Relaxed structures from a DFT study of these cases, among others:
- the reaction Sr(acac)* + F* + Hacac(g) → Sr(acac)2* + HF(g) at a top Sr atom (originally bonded to 7 F) on SrF2(111)
- the reaction Sr(acac)2* → Sr vacancy + Sr(acac)2(g) at a top Sr atom (originally bonded to 7 F) on SrF2(111)
- the reaction Sr* + 2 F* → Sr vacancy + SrF2(g) at a top Sr atom (originally bonded to 7 F) on SrF2(111)
- the reaction Sr* + 2 F* + 2 Hacac(g) → Sr vacancy + Sr(acac)2(g) + 2 HF(g) at a top Sr atom (originally bonded to 7 F) on SrF2(111)
- the etch reaction SrF2(s) + 2 Hacac(g) → Sr(acac)2(g) + 2 HF(g) of bulk SrF2 (Fm-3m)
- the reaction Sr(acac)* + F* + Sn(acac)2(g) → Sr(acac)2* + SnF(acac)(g) at a top Sr atom (originally bonded to 7 F) on SrF2(111)
- the reaction Sr* + 2 F* + 2 Sn(acac)2(g) → Sr vacancy + Sr(acac)2(g) + 2 SnF(acac)(g) at a top Sr atom (originally bonded to 7 F) on SrF2(111)
- a top Sr atom (originally bonded to 7 F) carrying 1 acac (the surface has 1 F fewer) on SrF2(111)

They can include metastable forms and reference structures, such as a clean host or a free molecule. Learned potentials proposed many of the starting structures, and made any amorphous part.

A slab (C10F52H14O4Sr27), relaxed in r2SCAN+rVV10 with the first 18 atoms held:
107
Lattice="12.2258 0 0 6.1129 10.5879 0 0 0 27.5" pbc="T T F"
F 2.039 3.528 6.001
F 6.114 3.528 6.001
F 10.19 3.528 6
F 4.077 7.057 6.001
F 8.152 7.057 6.001
F 12.227 7.057 6.001
F 6.114 10.587 6.001
F 10.19 10.587 6
F 14.265 10.586 6.001
Sr 4.076 2.352 6.808
Sr 8.152 2.352 6.808
Sr 12.227 2.352 6.808
Sr 6.114 5.881 6.809
Sr 10.189 5.881 6.808
Sr 14.265 5.881 6.808
Sr 8.152 9.41 6.808
Sr 12.227 9.41 6.808
Sr 16.302 9.41 6.809
F 6.115 1.174 7.645
F 4.079 4.704 7.645
F 8.153 4.703 7.647
F 2.037 1.173 7.662
F 10.19 1.176 7.652
F 12.225 4.702 7.652
F 6.117 8.236 7.651
F 10.188 8.236 7.656
F 14.263 8.236 7.652
F 4.072 2.344 9.282
F 8.153 2.349 9.279
F 12.226 2.344 9.29
F 6.12 5.887 9.276
F 10.188 5.886 9.283
F 14.264 5.882 9.283
F 8.154 9.414 9.295
F 12.22 9.411 9.292
F 16.307 9.411 9.283
Sr 2.032 1.172 10.147
Sr 6.122 1.182 10.127
Sr 10.18 1.181 10.138
Sr 4.095 4.702 10.11
Sr 8.152 4.694 10.13
Sr 12.213 4.695 10.123
Sr 6.12 8.233 10.126
Sr 10.185 8.238 10.14
Sr 14.265 8.243 10.128
F 2.048 3.538 10.946
F 4.067 0.019 11.012
F 6.108 3.534 10.976
F 10.193 3.535 10.989
F 8.153 7.046 10.987
F 12.229 7.038 10.969
F 4.08 7.058 10.957
F 14.276 10.578 10.996
F 18.327 10.581 10.998
F 6.179 1.199 12.549
F 10.171 1.227 12.595
F 8.154 4.641 12.573
F 12.217 4.631 12.63
F 4.099 4.71 12.59
F 6.131 8.24 12.603
F 10.187 8.245 12.606
F 14.266 8.238 12.607
F 1.953 1.21 12.657
Sr 2.09 3.586 13.386
Sr 4.081 7.047 13.415
Sr 12.235 7.037 13.422
Sr 4.137 0.018 13.482
Sr 6.1 3.538 13.534
Sr 10.17 3.564 13.544
Sr 8.161 7.021 13.465
Sr 18.303 10.533 13.466
Sr 14.241 10.552 13.536
F 3.999 2.375 14.246
F 6.082 5.926 14.246
F 10.241 5.93 14.254
F 14.277 5.882 14.26
F 12.223 9.303 14.271
F 16.311 9.325 14.259
F 8.16 9.422 14.268
O 12.33 2.51 14.704
O 6.623 1.502 15.11
O 8.166 3.827 15.127
O 9.737 1.423 15.182
H 2.446 2.117 15.94
C 12.519 2.065 15.898
C 10.299 0.932 16.184
C 6.583 1.705 16.357
C 8.087 3.676 16.38
C 1.597 2.445 16.55
C 11.626 1.255 16.593
H 13.877 3.537 16.612
H 14.747 10.207 16.561
H 9.047 5.538 16.834
H 12.065 10.304 16.809
H 4.706 0.944 16.982
C 7.242 2.753 17.02
H 10.02 4.109 17.14
C 15.652 10.551 17.058
C 5.764 0.73 17.167
C 9.008 4.52 17.225
H 16.271 9.693 17.32
H 11.955 0.861 17.546
H 1.703 2.036 17.553
H 9.248 0.467 17.983
H 7.188 2.781 18.1
H 5.944 0.796 18.239
H 8.731 4.526 18.278

A slab (C10F52H14O4Sr27), relaxed in r2SCAN+rVV10 with the first 18 atoms held:
107
Lattice="12.2258 0 0 6.1129 10.5879 0 0 0 27.5" pbc="T T F"
F 2.039 3.528 6.001
F 6.114 3.528 6.001
F 10.19 3.528 6
F 4.077 7.057 6.001
F 8.152 7.057 6.001
F 12.227 7.057 6.001
F 6.114 10.587 6.001
F 10.19 10.587 6
F 14.265 10.586 6.001
Sr 4.076 2.352 6.808
Sr 8.152 2.352 6.808
Sr 12.227 2.352 6.808
Sr 6.114 5.881 6.809
Sr 10.189 5.881 6.808
Sr 14.265 5.881 6.808
Sr 8.152 9.41 6.808
Sr 12.227 9.41 6.808
Sr 16.302 9.41 6.809
F 2.04 1.176 7.647
F 10.188 1.173 7.64
F 4.075 4.703 7.629
F 6.115 1.173 7.65
F 8.158 4.707 7.669
F 12.222 4.706 7.659
F 6.114 8.236 7.657
F 10.188 8.229 7.665
F 14.265 8.238 7.65
F 4.079 2.342 9.282
F 8.155 2.355 9.286
F 12.222 2.353 9.278
F 6.123 5.882 9.284
F 10.191 5.882 9.304
F 14.253 5.886 9.279
F 8.155 9.41 9.282
F 12.22 9.405 9.284
F 16.304 9.414 9.281
Sr 2.035 1.169 10.122
Sr 6.12 1.165 10.126
Sr 10.189 1.169 10.113
Sr 4.077 4.699 10.072
Sr 12.208 4.702 10.145
Sr 6.124 8.247 10.142
Sr 14.266 8.253 10.119
Sr 8.17 4.717 10.17
Sr 10.174 8.222 10.155
F 14.246 3.539 10.935
F 4.073 7.049 10.915
F 0.012 0.01 10.984
F 8.144 0.001 10.988
F 6.13 3.535 10.951
F 10.193 3.492 11.013
F 8.128 7.077 11.003
F 12.25 7.077 10.987
F 10.189 10.559 10.98
F 4.05 4.676 12.518
F 6.101 1.148 12.591
F 10.185 1.09 12.557
F 2.06 1.195 12.575
F 12.167 4.752 12.64
F 6.036 8.297 12.643
F 14.322 8.283 12.627
F 8.253 4.754 12.672
F 10.197 8.152 12.673
Sr 2.064 3.541 13.39
Sr 6.087 3.533 13.396
Sr 4.079 6.976 13.352
Sr 12.278 7.096 13.435
Sr 10.189 10.585 13.448
Sr 8.157 0.055 13.509
Sr 12.231 0.064 13.5
Sr 10.179 3.384 13.529
Sr 8.087 7.096 13.581
F 6.027 5.825 14.146
F 4.074 2.362 14.243
F 8.017 2.393 14.168
F 12.36 2.408 14.178
F 8.142 9.51 14.2
F 14.288 5.889 14.253
F 12.252 9.417 14.273
O 16.305 9.153 14.707
O 10.278 5.854 14.785
O 10.193 1.278 15.276
H 11.893 3.98 15.856
H 12.699 5.53 15.918
C 10.545 5.657 16.035
O 7.916 7.06 16.035
C 16.372 9.053 15.99
H 15.671 7.037 16.205
H 5.214 7.21 16.184
C 11.857 4.966 16.333
C 10.163 0.904 16.471
C 16.507 7.659 16.546
C 16.331 10.131 16.869
C 9.748 6.015 17.115
C 8.492 6.683 17.071
H 9.47 2.785 17.214
H 12.023 4.839 17.401
C 10.103 1.961 17.546
H 16.521 7.644 17.634
H 11.109 2.361 17.697
H 16.351 9.914 17.928
H 10.13 5.765 18.096
C 7.786 6.935 18.385
H 7.331 7.926 18.362
H 9.744 1.574 18.499
H 6.977 6.207 18.488
H 8.443 6.844 19.249

A slab (C10F52H14O4Sr27), relaxed in r2SCAN+rVV10 with the first 18 atoms held:
107
Lattice="12.2258 0 0 6.1129 10.5879 0 0 0 27.5" pbc="T T F"
F 2.039 3.528 6.001
F 6.114 3.528 6.001
F 10.19 3.528 6
F 4.077 7.057 6.001
F 8.152 7.057 6.001
F 12.227 7.057 6.001
F 6.114 10.587 6.001
F 10.19 10.587 6
F 14.265 10.586 6.001
Sr 4.076 2.352 6.808
Sr 8.152 2.352 6.808
Sr 12.227 2.352 6.808
Sr 6.114 5.881 6.809
Sr 10.189 5.881 6.808
Sr 14.265 5.881 6.808
Sr 8.152 9.41 6.808
Sr 12.227 9.41 6.808
Sr 16.302 9.41 6.809
F 10.187 1.176 7.639
F 4.075 4.702 7.629
F 14.263 8.237 7.644
F 2.039 1.174 7.654
F 6.118 1.175 7.659
F 8.156 4.704 7.667
F 12.224 4.705 7.651
F 6.118 8.236 7.656
F 10.187 8.232 7.665
F 4.08 2.339 9.291
F 8.156 2.356 9.29
F 12.222 2.352 9.279
F 6.122 5.881 9.282
F 10.188 5.883 9.288
F 14.254 5.886 9.272
F 8.158 9.412 9.295
F 12.219 9.409 9.286
F 16.307 9.414 9.276
Sr 2.029 1.167 10.14
Sr 6.133 1.163 10.14
Sr 10.187 1.172 10.112
Sr 4.071 4.705 10.075
Sr 12.213 4.709 10.124
Sr 6.127 8.241 10.146
Sr 14.263 8.249 10.115
Sr 8.168 4.714 10.158
Sr 10.176 8.224 10.154
F 6.123 3.538 10.943
F 14.24 3.542 10.937
F 4.072 7.054 10.921
F 12.21 0.012 10.999
F 10.2 3.531 10.997
F 8.154 7.04 11.002
F 12.226 7.063 10.97
F 10.212 10.572 11.005
F 14.271 10.579 10.992
F 10.13 1.219 12.548
F 4.039 4.682 12.518
F 2.054 1.203 12.587
F 6.192 1.201 12.64
F 12.166 4.75 12.631
F 6.125 8.239 12.604
F 14.238 8.238 12.582
F 8.233 4.662 12.71
F 10.193 8.157 12.678
Sr 2.057 3.54 13.393
Sr 6.036 3.556 13.375
Sr 4.072 7.023 13.369
Sr 12.271 7.099 13.431
Sr 4.08 0.004 13.459
Sr 12.157 0.018 13.525
Sr 10.242 3.449 13.495
Sr 14.339 10.571 13.535
Sr 8.09 7.1 13.579
F 6.027 5.832 14.145
F 16.282 9.249 14.13
F 12.342 2.426 14.222
F 14.28 5.883 14.236
F 8.146 9.518 14.204
F 4.072 2.368 14.259
F 12.251 9.422 14.277
O 7.924 2.466 14.729
O 10.274 5.82 14.793
O 10.235 1.04 15.231
C 8.103 2.867 15.939
H 11.894 4.027 15.902
H 12.75 5.551 15.908
H 6.962 4.692 15.956
C 10.599 5.739 16.044
O 7.952 7.104 16.04
C 10.229 1.638 16.331
C 11.895 5.026 16.349
H 6.067 3.246 16.45
C 7.035 3.755 16.52
C 9.21 2.544 16.722
H 12.301 1.673 16.775
C 9.88 6.247 17.115
C 8.617 6.902 17.07
C 11.375 1.377 17.274
H 12.07 4.927 17.419
H 11.439 0.303 17.465
H 7.223 4.002 17.563
H 9.273 2.989 17.705
H 10.317 6.112 18.096
H 11.288 1.91 18.219
H 7.085 7.845 18.232
C 8.044 7.36 18.395
H 8.729 8.054 18.887
H 7.914 6.51 19.07

A slab (C10F52H14O4Sr27), relaxed in r2SCAN+rVV10 with the first 18 atoms held:
107
Lattice="12.2258 0 0 6.1129 10.5879 0 0 0 27.5" pbc="T T F"
F 2.039 3.528 6.001
F 6.114 3.528 6.001
F 10.19 3.528 6
F 4.077 7.057 6.001
F 8.152 7.057 6.001
F 12.227 7.057 6.001
F 6.114 10.587 6.001
F 10.19 10.587 6
F 14.265 10.586 6.001
Sr 4.076 2.352 6.808
Sr 8.152 2.352 6.808
Sr 12.227 2.352 6.808
Sr 6.114 5.881 6.809
Sr 10.189 5.881 6.808
Sr 14.265 5.881 6.808
Sr 8.152 9.41 6.808
Sr 12.227 9.41 6.808
Sr 16.302 9.41 6.809
F 2.042 1.179 7.646
F 4.073 4.703 7.642
F 6.111 8.236 7.649
F 14.265 8.232 7.643
F 6.112 1.174 7.667
F 10.191 1.173 7.654
F 8.156 4.708 7.656
F 12.224 4.707 7.661
F 10.192 8.229 7.658
F 4.078 2.344 9.29
F 12.234 2.349 9.283
F 8.152 2.352 9.278
F 6.118 5.888 9.285
F 10.187 5.888 9.302
F 14.256 5.877 9.283
F 8.159 9.414 9.262
F 12.215 9.408 9.287
F 16.304 9.412 9.28
Sr 2.047 1.172 10.117
Sr 10.181 1.177 10.147
Sr 4.073 4.695 10.096
Sr 8.165 4.691 10.149
Sr 12.213 4.696 10.142
Sr 10.181 8.232 10.135
Sr 14.264 8.24 10.095
Sr 6.111 8.254 10.114
Sr 6.129 1.182 10.168
F 6.092 3.558 10.945
F 4.074 7.047 10.938
F 14.252 10.547 10.939
F 10.224 3.51 10.974
F 14.247 3.531 10.986
F 8.118 7.14 10.98
F 12.245 7.073 10.982
F 10.158 10.546 10.995
F 6.18 10.576 10.965
F 10.327 0.954 12.569
F 5.963 1.085 12.637
F 2.06 1.175 12.627
F 4.062 4.676 12.577
F 8.247 4.934 12.558
F 14.32 8.264 12.608
F 12.167 4.741 12.654
F 10.182 8.155 12.69
F 6.035 8.298 12.665
F 8.124 2.342 12.812
Sr 8.154 0.044 13.41
Sr 2.036 3.528 13.445
Sr 6.159 3.539 13.393
Sr 4.043 6.98 13.368
Sr 12.302 7.083 13.418
Sr 0.077 0.053 13.477
Sr 10.096 3.435 13.478
Sr 8.068 7.106 13.454
Sr 10.169 10.571 13.48
F 6.042 5.918 14.212
F 4.078 2.374 14.303
F 12.271 2.373 14.274
F 14.275 5.876 14.288
F 12.235 9.394 14.305
F 8.146 9.403 14.351
O 10.333 5.865 14.719
O 16.211 9.205 14.717
O 9.511 1.382 15.198
O 8.101 4.067 15.197
C 9.988 6.261 15.888
H 5.719 7.529 15.856
H 11.049 8.14 15.914
C 16.76 9.329 15.869
C 10.29 1.206 16.162
C 7.945 4.815 16.188
H 10.642 3.309 16.447
H 5.845 4.855 16.455
C 5.029 8.06 16.518
C 16.956 10.539 16.535
C 8.837 5.856 16.57
C 10.904 7.26 16.55
H 11.888 6.797 16.68
H 16.4 7.396 16.682
C 10.622 2.393 17.036
C 6.724 4.587 17.046
H 6.649 3.527 17.292
H 8.636 6.348 17.512
H 10.545 7.585 17.525
H 5.519 8.236 17.474
H 17.528 10.508 17.453
H 11.571 2.271 17.555
H 9.83 2.509 17.783
H 6.722 5.179 17.96

A molecule (C10H14O4Sr), relaxed in r2SCAN+rVV10:
29
C10H14O4Sr
Sr 0.022 0.015 -0.015
O -0.289 1.915 -1.411
C -1.301 2.594 -1.759
C -1.036 3.751 -2.688
C -2.625 2.35 -1.353
C -3.059 1.321 -0.498
C -4.528 1.225 -0.177
O -2.312 0.45 0.04
H -0.31 4.421 -2.222
H -1.934 4.31 -2.942
H -0.573 3.373 -3.602
H -3.384 3.019 -1.735
H -4.661 1.303 0.904
H -4.89 0.236 -0.467
H -5.125 1.988 -0.671
O 1.148 -2.025 -0.479
C 2.031 -2.7 0.127
C 2.468 -3.977 -0.544
C 2.622 -2.352 1.356
C 2.342 -1.205 2.12
C 3.084 -1.008 3.417
O 1.508 -0.303 1.811
H 3.229 -4.516 0.017
H 2.85 -3.741 -1.539
H 1.597 -4.619 -0.685
H 3.362 -3.033 1.751
H 3.628 -0.062 3.374
H 3.779 -1.814 3.64
H 2.36 -0.917 4.229
